Relaxed point defects in CaMg4Ga2 (Cmmm)

Each is one defect in a periodic cell, named by the atoms that it adds and removes. Nearby atoms may have rearranged, and its site needn't be the most stable one. Unless it was free, the lattice is the bulk crystal's, which may come from another functional.

One interstitial N atom (Ca8Ga16Mg32N), relaxed in r2SCAN with the lattice free:
57
Lattice="0 0 -8.8648 -8.9174 0 4.4324 -17.8349 16.0781 17.7295" pbc="T T T"
Ga -2.209 1.234 -6.654
Ca -4.487 0.02 -4.45
Ga -6.684 1.234 -2.222
Ga -2.209 1.234 -2.245
Mg -8.905 2.842 -2.239
Mg -4.446 2.866 -2.233
Mg -6.695 5.198 -2.236
Ca -4.405 0.02 -0.017
Mg -11.118 2.883 -0.017
Mg -6.692 2.883 -0.017
Mg -8.905 5.214 -0.017
Ga -6.684 1.234 2.187
Mg -8.905 2.842 2.205
Mg -4.446 2.866 2.199
Mg -11.115 5.198 2.201
Mg -6.695 5.198 2.201
Ga -13.364 6.791 2.199
Ga -8.905 6.88 2.195
Mg -11.114 2.856 4.415
Mg -6.696 2.856 4.415
Mg -13.363 5.172 4.415
Mg -8.905 5.218 4.415
Ca -15.586 8.029 4.415
Ca -11.116 8.067 4.415
Mg -13.286 10.891 4.415
Mg -11.115 5.198 6.629
Ga -13.364 6.791 6.631
Ga -8.905 6.88 6.635
Ga -13.364 9.212 6.631
Mg -15.539 10.854 6.553
Ga -17.822 9.327 6.659
Mg -13.364 5.172 8.848
Ca -11.141 8.029 8.848
Ca -15.611 8.067 8.848
Mg -13.441 10.891 8.848
Mg -17.822 10.989 8.848
N -17.822 13.075 8.848
Mg -19.928 13.25 8.848
Mg -15.717 13.249 8.848
Ca -17.822 15.873 8.848
Mg -17.822 13.269 10.946
Ga -17.822 9.327 11.036
Ga -13.364 9.212 11.064
Mg -20.105 10.854 11.142
Mg -15.539 10.854 11.142
Mg -22.281 13.211 11.064
Ga -20.123 14.893 11.119
Mg -17.822 10.933 13.28
Mg -20.047 13.207 13.28
Mg -15.597 13.207 13.28
Mg -20.105 10.854 15.418
Ga -20.123 14.893 15.44
Mg -22.281 13.211 15.496
Mg -17.822 13.269 15.613
Ga -24.439 14.893 15.552
Ca -26.74 16.069 17.712
Ga -24.439 14.893 19.873
